Relaxed structures from a DFT study of an O vacancy in a stack of amorphous Al2O3 between TiN(001) electrodes

They can include metastable forms and reference structures, such as a clean host or a free molecule. Learned potentials proposed many of the starting structures, and made any amorphous part.

A periodic cell (Al68N65O101Ti65), relaxed in r2SCAN:
299
Lattice="10.79 0 0 0 10.79 0 0.0712 -0.8978 25.9764" pbc="T T T"
N 6.672 0.228 0.046
Ti 5.505 6.494 0.048
N 7.494 6.907 0.019
N 9.119 9.369 0.041
Ti 8.689 0.624 0.072
Ti 2.065 1.449 0.096
N 8.294 2.716 0.05
Ti 10.29 3.1 0.098
Ti 2.891 8.153 0.084
Ti 7.122 8.981 0.107
Ti 0.347 9.722 0.109
Ti 4.634 10.636 0.093
N 3.74 3.978 2.041
Ti 3.325 6.048 2.001
Ti 6.648 0.248 2.147
N 8.724 0.65 2.15
Ti 10.794 1.071 2.117
N 2.075 1.484 2.109
Ti 4.146 1.904 2.06
N 6.228 2.317 2.083
Ti 8.303 2.737 2.14
N 10.375 3.143 2.119
Ti 1.66 3.563 2.052
Ti 5.819 4.394 2.093
N 7.889 4.803 2.102
Ti 9.956 5.224 2.071
N 1.25 5.631 2.052
N 5.408 6.467 2.1
Ti 7.487 6.872 2.125
N 9.555 7.286 2.115
Ti 0.832 7.688 2.096
N 2.91 8.12 2.111
Ti 4.994 8.546 2.085
N 7.063 8.954 2.115
N 0.423 9.773 2.145
Ti 2.496 10.192 2.081
N 4.571 10.619 2.111
Ti 9.141 9.336 2.16
N 6.648 0.239 4.246
N 10.793 1.068 4.224
Ti 2.077 1.483 4.19
N 4.157 1.903 4.199
Ti 6.234 2.317 4.226
N 8.306 2.727 4.225
Ti 10.377 3.149 4.195
N 1.667 3.561 4.194
Ti 3.74 3.979 4.187
N 5.814 4.39 4.196
Ti 7.885 4.804 4.224
N 9.967 5.217 4.196
Ti 1.262 5.639 4.204
N 3.324 6.047 4.189
Ti 5.385 6.461 4.195
N 7.479 6.879 4.234
N 0.833 7.702 4.238
Ti 2.912 8.115 4.197
N 4.987 8.537 4.192
Ti 0.428 9.774 4.233
N 2.495 10.196 4.202
Ti 4.559 10.618 4.203
Ti 8.73 0.656 4.262
Ti 9.559 7.284 4.267
Ti 7.061 8.948 4.253
N 9.134 9.366 4.269
N 4.564 -0.177 6.305
Ti 6.645 0.217 6.346
Ti 10.797 1.071 6.339
N 2.079 1.482 6.296
Ti 4.148 1.915 6.327
N 6.232 2.312 6.302
Ti 8.309 2.723 6.327
N 10.385 3.149 6.343
Ti 1.672 3.572 6.327
N 3.735 3.973 6.281
Ti 5.788 4.386 6.295
N 7.892 4.806 6.321
Ti 9.994 5.23 6.314
N 1.254 5.634 6.317
N 5.394 6.462 6.303
N 2.906 8.116 6.326
Ti 4.978 8.532 6.311
N 7.057 8.95 6.335
N 0.418 9.777 6.342
Ti 2.488 10.195 6.328
N 8.722 0.652 6.367
Ti 3.319 6.027 6.365
Ti 7.476 6.894 6.355
N 9.553 7.289 6.359
Ti 0.835 7.695 6.369
Ti 9.136 9.363 6.371
Ti 4.487 -0.242 8.338
Ti 2.004 1.418 8.329
Ti 6.299 2.389 8.318
Ti 3.808 3.966 8.321
Ti 7.899 4.756 8.345
Ti 5.396 6.455 8.335
Ti 8.809 0.718 8.405
Ti 10.299 3.186 8.426
N 5.826 4.382 8.428
N 9.961 5.238 8.411
Ti 1.22 5.657 8.354
Ti 9.562 7.229 8.374
Ti 2.951 8.179 8.404
N 4.98 8.534 8.437
Ti 6.975 8.936 8.361
Ti 0.467 9.786 8.377
N 6.639 0.234 8.54
N 10.797 1.069 8.501
N 4.154 1.899 8.502
N 8.313 2.733 8.499
N 1.653 3.575 8.495
N 2.477 10.202 8.476
N 3.356 6.033 8.586
N 7.472 6.866 8.606
N 9.141 9.347 8.591
N 0.819 7.688 8.659
Al 6.574 0.359 10.421
Al 4.129 1.897 10.43
Al 1.636 3.509 10.427
O 3.527 3.889 10.444
O 4.653 -0.055 10.469
O 2.195 1.602 10.459
O 6.095 2.228 10.482
O 10.606 3.57 10.512
Al 3.538 5.876 10.504
Al 7.211 6.816 10.504
O 7.221 8.806 10.515
O 8.516 0.344 10.601
O 7.869 5.002 10.625
O 5.403 6.415 10.624
O 2.817 8.12 10.555
Al 9.137 9.316 10.576
O 0.292 9.611 10.612
O 1.57 5.799 10.749
Al 0.919 7.776 10.696
O 9.674 7.492 10.885
Al 1.224 0.238 11.185
Al 6.832 3.644 11.318
Al 3.775 9.386 11.37
Al 9.371 4.348 11.452
O 8.355 2.895 11.943
O 10.724 1.126 12.044
Al 8.912 1.192 12.128
O 6.626 0.051 12.2
O 4.344 1.896 12.241
O 1.667 3.433 12.236
O 2.475 10.301 12.233
O 3.575 6.014 12.323
Al 6.86 9.004 12.324
O 7.266 7.096 12.373
O 5.056 8.618 12.421
Al 5.345 6.457 12.533
O 8.726 9.175 12.547
O 5.961 4.586 12.57
Al 1.828 5.889 12.563
O 0.962 7.513 12.672
O 9.758 5.45 12.844
Al 9.179 7.269 12.75
Al 3.107 2.783 13
Al 0.599 2.289 13.141
Al 5.532 0.956 13.221
O 8.873 0.643 13.857
O 2.054 1.611 13.852
O 1.482 5.027 14.036
Al 2.67 -0.164 14.105
O 4.491 -0.087 14.127
O 6.397 2.166 14.069
Al 5.709 3.71 14.07
O 10.119 2.952 14.167
O 3.913 3.665 14.278
O 5.194 7.001 14.293
Al 1.311 8.281 14.266
O 2.979 8.767 14.348
Al 4.779 8.822 14.384
Al 8.6 9.684 14.357
Al 10.596 4.679 14.484
O 6.777 9.408 14.513
O 9.306 7.971 14.581
O 0.789 9.973 14.671
Al 9.101 1.689 15.277
O 6.263 4.748 15.394
Al 2.62 4.089 15.471
O 9.412 5.46 15.556
Al 4.935 5.961 15.633
O 0.882 7.158 15.552
O 3.21 5.673 15.941
O 2.669 0.464 15.978
O 0.925 3.943 16.038
O 8.378 -0.137 16.15
Al 9.96 7.145 16.118
Al 0.958 0.068 16.169
Al 7.934 4.726 16.188
O 8.112 2.887 16.285
O 4.909 9.073 16.293
Al 6.444 10.076 16.253
O 10.568 1.42 16.375
O 5.797 1.009 16.625
Al 4.009 1.314 16.752
O 3.472 3.045 16.857
Al 1.83 6.27 16.943
O 5.175 6.538 17.248
O 9.886 8.612 17.233
Al 0.361 2.874 17.276
Al 6.8 2.257 17.403
O 7.751 5.715 17.57
Al 4.209 8.027 17.554
O 2.45 7.832 17.651
O 1.06 -0.598 17.825
O 0.194 6.558 17.779
Al 8.78 9.867 17.775
O 7.057 9.409 17.858
O 6.008 3.656 18.134
Al 6.193 5.46 18.23
Al 0.733 8.396 18.156
O 1.942 4.96 18.263
O 3.833 0.73 18.396
O 1.537 2.209 18.419
O 10.076 3.782 18.37
Al 2.866 3.492 18.577
Al 2.089 0.547 18.68
O 7.881 1.488 18.681
Al 0.234 5.283 19.086
O 4.787 8.093 19.216
Al 8.903 2.836 19.306
Al 6.335 8.874 19.39
O 9.257 9.949 19.517
O 5.469 5.507 19.835
O 0.451 8.304 19.924
O 5.722 1.901 20.077
O 3.743 3.325 20.098
O 9.654 6.126 20.06
O 5.772 -0.485 20.191
Al 4.326 0.719 20.212
Al 6.989 0.785 20.187
Al 5.701 3.678 20.152
O 7.767 3.858 20.151
O 7.558 7.966 20.224
O 2.478 0.22 20.284
O 10.038 1.902 20.305
Al 9.439 7.955 20.319
Al 4.494 6.845 20.535
O 0.948 4.484 20.592
O 2.775 6.785 20.694
Al 9.654 0.236 20.901
Al 8.686 5.06 21.092
Al 1.668 8.005 21.222
Al 0.257 3.004 21.308
O 7.995 0.391 21.568
O 5.374 7.527 21.91
O 0.147 0.089 22.031
Al 2.012 0.375 21.973
O 3.983 1.104 21.984
O 1.719 2.312 22.019
Al 3.782 3.109 22.021
O 5.569 3.684 21.98
O 9.726 3.97 22.028
Al 7.293 7.65 22.022
Al 1.565 5.344 22.061
O 7.532 5.86 22.116
O 9.166 8.111 22.08
O 2.335 9.332 22.131
O 0.789 6.901 22.33
O 3.211 4.839 22.442
Al 6.628 4.611 23.079
Al 7.411 -0.19 23.264
O 6.823 8.851 23.332
Al 10.28 7.558 23.433
O 0.977 4.362 23.608
Al 5.059 8.2 23.596
Al 4.442 0.901 23.78
O 6.221 0.98 23.824
O 3.576 2.647 23.835
Al 9.851 3.909 23.842
Al 10.712 0.114 23.886
O 1.905 0.479 23.864
O 10.584 2.13 23.947
Al 1.65 2.57 23.908
O 8.004 3.913 23.95
Al 3.749 5.635 23.904
O 5.498 5.637 23.948
O 3.317 7.403 23.853
Al 2.439 9.172 23.918
O 4.26 9.808 23.894
O 8.96 -0.199 24.023
O 0.514 9.019 24.006
N 3.385 5.171 25.702
N 4.234 0.981 25.831
N 10.015 4.3 25.792
N 5.137 7.717 25.783
N 10.852 0.163 25.933
N 1.726 2.645 25.861
N 5.889 3.488 25.925
Ti 9.597 6.425 25.937
N 2.539 9.285 25.889
Ti 6.38 1.414 25.963
Ti 3.899 3.067 25.954
Ti 7.888 3.887 25.974
Ti 1.278 4.791 25.965
N 0.906 6.807 25.954

A periodic cell (Al68N65O101Ti65), relaxed in r2SCAN:
299
Lattice="10.79 0 0 0 10.79 0 0.0712 -0.8978 25.9764" pbc="T T T"
N 6.674 0.229 0.046
N 8.294 2.724 0.026
Ti 10.276 3.118 0.012
Ti 1.222 5.696 0.011
N 7.489 6.918 0.048
Ti 9.532 7.332 0.023
N 9.121 9.363 0.024
Ti 8.698 0.623 0.062
Ti 2.064 1.444 0.087
Ti 5.506 6.505 0.056
Ti 2.89 8.159 0.089
Ti 7.121 8.989 0.114
Ti 0.352 9.717 0.104
Ti 4.635 10.633 0.094
Ti 1.657 3.564 2.043
N 3.741 3.979 2.04
Ti 3.326 6.048 2.008
Ti 6.65 0.254 2.146
N 8.726 0.655 2.143
Ti 0.005 1.078 2.11
N 2.076 1.488 2.103
Ti 4.149 1.907 2.061
N 6.231 2.319 2.08
Ti 8.309 2.737 2.131
N 10.376 3.148 2.079
Ti 5.822 4.395 2.091
N 7.89 4.806 2.097
Ti 9.957 5.223 2.064
N 1.251 5.635 2.06
N 5.408 6.47 2.104
Ti 7.484 6.876 2.133
N 9.555 7.291 2.133
Ti 0.838 7.697 2.105
N 2.913 8.125 2.115
Ti 4.996 8.55 2.091
N 7.065 8.959 2.12
N 0.425 9.779 2.144
Ti 2.496 10.197 2.085
N 4.572 10.623 2.113
Ti 9.142 9.348 2.156
N 6.649 0.243 4.245
N 10.793 1.073 4.218
Ti 2.076 1.487 4.187
N 4.157 1.906 4.198
Ti 6.236 2.321 4.225
N 8.308 2.731 4.217
Ti 10.378 3.152 4.196
N 1.665 3.564 4.189
Ti 3.74 3.981 4.187
N 5.815 4.392 4.195
Ti 7.888 4.804 4.225
N 9.968 5.217 4.194
Ti 1.261 5.64 4.202
N 3.324 6.049 4.191
Ti 5.386 6.462 4.198
N 7.478 6.881 4.238
N 0.835 7.705 4.241
Ti 2.913 8.119 4.201
N 4.988 8.54 4.197
Ti 0.427 9.778 4.236
N 2.496 10.2 4.204
Ti 4.559 10.622 4.205
Ti 8.731 0.661 4.255
Ti 9.559 7.284 4.261
Ti 7.063 8.954 4.257
N 9.135 9.37 4.269
N 4.564 -0.175 6.306
Ti 6.647 0.221 6.346
Ti 10.797 1.074 6.334
N 2.079 1.485 6.294
Ti 4.148 1.917 6.325
N 6.232 2.315 6.301
Ti 8.31 2.725 6.322
N 10.385 3.152 6.339
Ti 1.673 3.574 6.325
N 3.735 3.975 6.281
Ti 5.787 4.388 6.296
N 7.893 4.808 6.321
Ti 9.995 5.232 6.313
N 1.254 5.636 6.317
N 5.394 6.464 6.305
N 2.907 8.119 6.328
Ti 4.978 8.535 6.311
N 7.057 8.953 6.337
N 0.419 9.78 6.342
Ti 2.488 10.198 6.327
N 8.723 0.655 6.364
Ti 3.318 6.031 6.365
Ti 7.477 6.897 6.354
N 9.553 7.292 6.357
Ti 0.834 7.697 6.37
Ti 9.136 9.366 6.375
Ti 4.487 -0.239 8.338
Ti 2.005 1.42 8.327
Ti 6.299 2.393 8.316
Ti 3.807 3.968 8.321
Ti 7.899 4.758 8.343
Ti 5.396 6.456 8.335
Ti 8.809 0.72 8.404
Ti 10.299 3.189 8.421
N 5.826 4.384 8.429
N 9.961 5.24 8.411
Ti 1.218 5.66 8.355
Ti 9.563 7.232 8.375
Ti 2.95 8.182 8.405
N 4.98 8.536 8.437
Ti 6.976 8.939 8.362
Ti 0.466 9.787 8.376
N 6.639 0.236 8.54
N 10.797 1.072 8.497
N 4.154 1.902 8.502
N 8.313 2.736 8.496
N 1.653 3.577 8.495
N 2.477 10.205 8.476
N 3.355 6.036 8.586
N 7.472 6.869 8.607
N 9.14 9.351 8.592
N 0.818 7.69 8.659
Al 6.575 0.362 10.421
Al 4.129 1.9 10.43
Al 1.635 3.508 10.426
O 3.525 3.891 10.443
O 4.653 -0.052 10.469
O 2.193 1.603 10.459
O 6.094 2.231 10.483
O 10.604 3.571 10.51
Al 3.536 5.879 10.505
Al 7.21 6.816 10.505
O 7.221 8.808 10.515
O 8.515 0.346 10.603
O 7.868 5.003 10.625
O 5.401 6.416 10.626
O 2.817 8.122 10.556
Al 9.137 9.319 10.577
O 0.292 9.614 10.613
O 1.567 5.804 10.749
Al 0.919 7.777 10.697
O 9.673 7.494 10.884
Al 1.223 0.24 11.187
Al 6.832 3.646 11.319
Al 3.775 9.388 11.371
Al 9.37 4.349 11.451
O 8.354 2.896 11.943
O 10.723 1.129 12.045
Al 8.911 1.193 12.131
O 6.625 0.052 12.2
O 4.343 1.899 12.241
O 1.666 3.437 12.236
O 2.475 10.303 12.234
O 3.572 6.014 12.324
Al 6.859 9.004 12.322
O 7.265 7.098 12.374
O 5.055 8.619 12.422
Al 5.343 6.456 12.534
O 8.725 9.175 12.548
O 5.96 4.587 12.573
Al 1.824 5.887 12.564
O 0.96 7.513 12.675
O 9.757 5.451 12.843
Al 9.178 7.27 12.751
Al 3.105 2.787 13.001
Al 0.597 2.293 13.143
Al 5.531 0.957 13.22
O 8.871 0.642 13.858
O 2.052 1.614 13.851
O 1.477 5.027 14.039
Al 2.671 -0.161 14.105
O 4.492 -0.086 14.127
O 6.397 2.167 14.069
Al 5.708 3.71 14.073
O 10.117 2.953 14.168
O 3.912 3.666 14.282
O 5.192 7.002 14.294
Al 1.31 8.282 14.268
O 2.978 8.768 14.35
Al 4.779 8.824 14.385
Al 8.597 9.684 14.358
Al 10.59 4.68 14.484
O 6.776 9.412 14.519
O 9.302 7.972 14.583
O 0.79 9.976 14.669
Al 9.093 1.685 15.282
O 6.26 4.749 15.397
Al 2.617 4.086 15.477
O 9.403 5.46 15.555
Al 4.931 5.96 15.634
O 0.877 7.164 15.557
O 3.206 5.671 15.946
O 2.673 0.468 15.975
O 0.92 3.953 16.049
Al 9.952 7.143 16.122
O 8.377 -0.129 16.157
Al 0.962 0.074 16.165
Al 7.93 4.723 16.192
O 8.109 2.885 16.289
O 4.905 9.076 16.297
Al 6.441 10.082 16.257
O 10.567 1.42 16.369
O 5.8 1.014 16.635
Al 4.011 1.32 16.755
O 3.465 3.047 16.863
Al 1.819 6.258 16.945
O 5.171 6.541 17.248
O 9.873 8.609 17.244
Al 0.349 2.872 17.276
Al 6.809 2.256 17.422
Al 4.199 8.024 17.549
O 7.743 5.715 17.573
O 2.444 7.821 17.657
O 1.062 -0.602 17.817
O 0.185 6.548 17.773
Al 8.778 9.877 17.787
O 7.053 9.418 17.866
O 6.002 3.654 18.136
Al 0.727 8.393 18.143
Al 6.184 5.454 18.228
O 1.936 4.959 18.279
O 3.83 0.733 18.395
O 1.526 2.199 18.41
O 10.066 3.771 18.375
Al 2.851 3.482 18.586
Al 2.085 0.544 18.68
O 7.899 1.492 18.702
Al 0.216 5.271 19.086
O 4.761 8.091 19.221
Al 8.914 2.84 19.349
Al 6.313 8.879 19.388
O 9.271 9.971 19.529
O 5.453 5.507 19.833
O 0.457 8.31 19.911
O 9.638 6.153 20.034
O 5.729 1.903 20.078
O 3.738 3.316 20.102
O 7.755 3.876 20.146
O 5.759 -0.481 20.191
Al 4.323 0.73 20.211
Al 6.989 0.778 20.198
Al 5.695 3.677 20.158
O 7.554 7.997 20.222
O 2.481 0.229 20.284
Al 9.439 7.979 20.314
O 10.014 1.957 20.421
Al 4.484 6.839 20.537
O 0.92 4.473 20.601
O 2.75 6.733 20.734
Al 9.658 0.258 20.928
Al 8.65 5.106 21.061
Al 1.665 8.031 21.208
Al 0.211 3.061 21.481
O 7.986 0.372 21.58
Al 1.664 5.424 21.933
O 5.354 7.551 21.895
O 0.171 0.044 22.023
Al 2.023 0.377 21.977
O 3.991 1.106 21.986
O 1.734 2.318 22.043
Al 3.774 3.089 22.032
O 5.567 3.686 21.987
Al 7.279 7.675 22.01
O 9.681 4.099 22.078
O 7.484 5.892 22.081
O 9.162 8.094 22.084
O 2.376 9.321 22.111
O 0.796 6.917 22.298
O 3.232 4.825 22.451
Al 6.602 4.654 23.07
Al 7.405 -0.197 23.28
O 6.823 8.836 23.346
Al 10.298 7.524 23.404
O 0.969 4.407 23.583
Al 5.055 8.174 23.603
Al 4.423 0.887 23.788
O 6.211 0.976 23.83
O 3.569 2.643 23.848
Al 10.725 0.114 23.877
O 1.983 0.374 23.863
O 10.678 2.02 23.931
Al 1.63 2.63 23.915
Al 9.819 4.476 23.857
Al 3.732 5.633 23.918
O 5.483 5.688 23.946
O 3.308 7.399 23.863
Al 2.445 9.201 23.911
O 4.285 9.789 23.908
O 8.964 -0.212 24.019
O 7.993 4.059 23.98
O 0.51 8.983 24.003
N 3.389 5.171 25.713
N 4.235 0.98 25.838
N 10.022 4.318 25.815
N 5.136 7.715 25.804
N 10.858 0.154 25.936
N 1.732 2.656 25.862
N 5.889 3.493 25.919
N 2.542 9.282 25.9
Ti 6.379 1.413 25.956
Ti 3.903 3.066 25.953
Ti 7.885 3.882 25.96
N 0.908 6.809 25.965

A periodic cell (Al68N65O101Ti65), relaxed in r2SCAN:
299
Lattice="10.79 0 0 0 10.79 0 0.0712 -0.8978 25.9764" pbc="T T T"
N 6.682 0.224 0.039
N 8.308 2.744 0.011
Ti 10.313 3.075 0.024
Ti 3.826 3.965 0.04
N 5.792 4.371 -0.002
Ti 7.698 4.772 0.028
Ti 1.366 5.761 0.035
Ti 5.441 6.507 0.044
N 9.131 9.333 0.043
Ti 8.697 0.649 0.075
Ti 2.053 1.46 0.074
N 7.485 6.88 0.058
N 0.861 7.709 0.089
Ti 2.948 8.159 0.127
Ti 7.123 8.964 0.126
Ti 4.639 10.626 0.089
Ti 0.376 9.681 0.155
Ti 6.648 0.25 2.149
N 8.738 0.649 2.139
Ti 0.024 1.079 2.105
N 2.079 1.487 2.103
Ti 4.148 1.884 2.073
N 6.237 2.312 2.094
Ti 8.314 2.749 2.125
N 10.38 3.148 2.08
Ti 1.658 3.561 2.074
N 3.742 3.973 2.084
Ti 5.822 4.38 2.13
N 7.892 4.802 2.114
N 1.268 5.635 2.109
Ti 3.335 6.056 2.089
N 5.414 6.467 2.12
Ti 7.49 6.861 2.144
Ti 4.996 8.558 2.102
N 7.072 8.952 2.127
Ti 2.515 10.199 2.106
N 4.581 10.618 2.121
Ti 9.971 5.244 2.152
N 9.557 7.28 2.153
Ti 0.848 7.692 2.158
N 2.92 8.125 2.156
Ti 9.154 9.322 2.177
N 0.433 9.775 2.168
N 6.655 0.237 4.249
Ti 8.738 0.658 4.249
N 10.8 1.068 4.224
Ti 2.076 1.483 4.196
N 4.163 1.897 4.208
Ti 6.251 2.312 4.233
N 8.313 2.725 4.225
Ti 10.379 3.135 4.198
N 1.671 3.557 4.208
Ti 3.751 3.974 4.206
N 5.819 4.385 4.22
Ti 7.883 4.795 4.225
N 9.973 5.211 4.215
Ti 1.277 5.631 4.233
N 3.333 6.046 4.234
Ti 5.392 6.463 4.231
N 7.485 6.875 4.248
Ti 2.926 8.12 4.231
N 4.997 8.54 4.211
Ti 0.424 9.782 4.239
N 2.505 10.199 4.217
Ti 4.574 10.616 4.214
Ti 9.559 7.284 4.298
N 0.838 7.702 4.272
Ti 7.071 8.948 4.256
N 9.139 9.363 4.282
N 4.57 -0.179 6.313
N 2.083 1.481 6.304
Ti 4.154 1.912 6.337
N 6.24 2.308 6.308
Ti 8.317 2.718 6.337
N 10.39 3.144 6.348
Ti 1.678 3.565 6.341
N 3.742 3.968 6.296
Ti 5.795 4.379 6.313
N 7.898 4.802 6.332
Ti 9.997 5.221 6.314
N 1.259 5.631 6.346
N 5.402 6.46 6.32
N 2.913 8.115 6.348
Ti 4.982 8.534 6.332
N 7.063 8.948 6.341
Ti 2.494 10.201 6.337
Ti 6.654 0.214 6.353
N 8.729 0.651 6.363
Ti 10.803 1.065 6.356
Ti 3.325 6.02 6.381
Ti 7.483 6.892 6.364
N 9.559 7.289 6.387
Ti 0.843 7.699 6.386
Ti 9.139 9.37 6.38
N 0.424 9.779 6.35
Ti 4.494 -0.245 8.343
Ti 2.01 1.419 8.336
Ti 6.307 2.386 8.322
Ti 3.814 3.961 8.331
Ti 5.401 6.453 8.342
Ti 8.814 0.716 8.408
Ti 10.305 3.173 8.43
N 5.835 4.377 8.445
Ti 7.904 4.748 8.352
N 9.967 5.235 8.416
Ti 1.226 5.652 8.37
Ti 9.566 7.223 8.385
Ti 2.958 8.176 8.415
Ti 6.975 8.937 8.366
Ti 0.471 9.79 8.387
N 6.644 0.233 8.542
N 10.801 1.068 8.515
N 4.16 1.895 8.509
N 8.318 2.73 8.508
N 1.661 3.572 8.506
N 4.985 8.533 8.455
N 2.482 10.2 8.488
N 3.36 6.029 8.597
N 7.478 6.863 8.608
N 9.146 9.343 8.594
N 0.822 7.684 8.673
Al 6.578 0.359 10.419
Al 4.136 1.893 10.431
Al 1.64 3.515 10.43
O 4.659 -0.054 10.473
O 2.203 1.606 10.471
O 6.098 2.222 10.485
O 10.609 3.563 10.517
O 3.535 3.883 10.461
Al 3.547 5.866 10.507
Al 7.218 6.814 10.499
O 7.222 8.803 10.511
O 8.518 0.341 10.598
O 7.872 5.004 10.624
O 5.408 6.411 10.629
O 2.82 8.113 10.563
Al 9.139 9.314 10.571
O 0.292 9.606 10.619
O 1.576 5.784 10.745
Al 0.925 7.778 10.69
O 9.665 7.485 10.878
Al 1.228 0.237 11.175
Al 6.833 3.646 11.303
Al 9.37 4.345 11.443
Al 3.78 9.384 11.361
O 8.352 2.894 11.935
O 10.728 1.125 12.035
Al 8.919 1.196 12.113
O 6.631 0.046 12.197
O 4.356 1.892 12.243
O 1.665 3.447 12.24
O 2.481 10.3 12.225
O 3.578 6.012 12.326
Al 6.859 9 12.309
O 7.266 7.094 12.371
O 5.059 8.619 12.417
Al 5.351 6.452 12.526
O 8.725 9.17 12.535
O 5.966 4.58 12.564
Al 1.83 5.885 12.553
Al 9.172 7.266 12.734
O 0.964 7.51 12.655
O 9.754 5.449 12.834
Al 3.11 2.785 12.979
Al 0.599 2.29 13.129
Al 5.542 0.953 13.218
O 8.87 0.636 13.836
O 2.057 1.614 13.837
O 1.47 5.042 14.033
Al 2.681 -0.159 14.085
O 4.501 -0.088 14.124
O 6.403 2.158 14.08
O 10.108 2.949 14.145
Al 5.707 3.7 14.058
Al 1.318 8.293 14.234
O 3.911 3.669 14.261
O 5.202 7.005 14.283
O 2.985 8.77 14.338
Al 8.597 9.682 14.332
Al 4.785 8.823 14.372
Al 10.58 4.677 14.452
O 6.781 9.411 14.513
O 9.293 7.97 14.564
O 0.786 9.978 14.638
Al 9.074 1.679 15.256
Al 2.607 4.086 15.443
O 6.259 4.744 15.38
O 9.407 5.46 15.535
O 0.877 7.191 15.531
Al 4.928 5.953 15.607
O 3.204 5.67 15.91
O 2.67 0.459 15.95
O 0.913 3.933 16.012
O 8.366 -0.106 16.142
Al 0.958 0.08 16.127
Al 9.946 7.153 16.086
Al 7.931 4.721 16.164
Al 6.444 10.085 16.243
O 10.552 1.41 16.337
O 8.108 2.884 16.274
O 4.917 9.075 16.286
O 5.787 1.005 16.635
Al 3.999 1.299 16.747
O 3.463 3.033 16.831
Al 1.829 6.283 16.897
Al 0.328 2.861 17.229
O 5.16 6.529 17.225
O 9.858 8.626 17.212
Al 6.805 2.248 17.399
O 7.748 5.72 17.543
Al 4.212 8.026 17.534
O 2.449 7.841 17.62
O 0.175 6.568 17.718
O 1.043 -0.585 17.785
Al 8.782 9.908 17.769
O 7.063 9.441 17.861
O 6.003 3.653 18.104
Al 0.723 8.413 18.073
O 1.927 4.976 18.212
Al 6.189 5.452 18.187
O 10.041 3.767 18.325
O 3.793 0.688 18.385
O 1.506 2.212 18.369
Al 2.834 3.489 18.522
Al 2.046 0.56 18.67
O 7.892 1.479 18.689
Al 0.156 5.277 18.982
O 4.813 8.092 19.191
Al 8.905 2.831 19.319
Al 6.333 8.908 19.381
O 9.268 9.969 19.523
O 5.481 5.498 19.8
O 0.458 8.351 19.837
O 5.706 1.891 20.023
O 3.72 3.284 20.03
O 9.613 6.162 19.971
Al 5.698 3.665 20.101
O 7.748 3.87 20.106
O 5.736 -0.479 20.204
Al 4.289 0.746 20.196
Al 6.968 0.78 20.198
O 7.551 8.007 20.23
O 2.403 0.311 20.297
Al 9.434 7.997 20.257
O 10.045 1.943 20.356
O 0.953 4.491 20.467
Al 4.573 6.848 20.513
O 2.815 6.867 20.498
Al 9.648 0.269 20.923
Al 8.619 5.124 21.018
Al 1.712 8.141 21.081
Al 0.243 3.097 21.354
Al 1.933 5.584 21.455
O 7.981 0.379 21.568
O 5.58 3.634 21.918
O 5.364 7.532 21.915
Al 2.013 0.435 22.019
O 3.945 1.122 21.987
Al 3.798 3.111 21.992
O 9.71 4.096 21.951
Al 7.296 7.661 22.022
O 9.22 8.06 22.033
O 0.14 0.09 22.063
O 1.687 2.421 22.119
O 7.452 5.865 22.085
O 0.927 6.893 22.079
O 2.375 9.36 22.09
O 3.356 4.902 22.156
Al 6.486 4.645 23.058
Al 10.445 7.411 23.198
Al 7.409 -0.224 23.289
O 6.852 8.804 23.356
Al 9.56 4.222 23.741
Al 5.038 8.079 23.657
Al 4.447 0.893 23.796
O 6.222 0.96 23.811
O 3.609 2.707 23.831
Al 10.763 -0.199 23.88
O 1.882 0.336 23.866
Al 3.423 5.476 23.901
O 5.276 5.569 23.945
O 3.254 7.354 23.874
Al 2.486 9.138 23.901
O 4.287 9.757 23.89
O 8.993 -0.212 23.99
O 10.612 2.751 24.015
Al 1.686 2.887 23.973
O 7.82 3.914 23.955
O 1.725 4.697 23.969
O 0.535 8.828 23.969
N 9.807 6 24.096
N 4.233 0.969 25.812
N 5.147 7.718 25.758
N 10.855 0.156 25.861
N 1.735 2.661 25.895
N 3.441 5.192 25.889
Ti 9.575 6.44 25.881
N 2.547 9.28 25.899
Ti 6.387 1.392 25.974
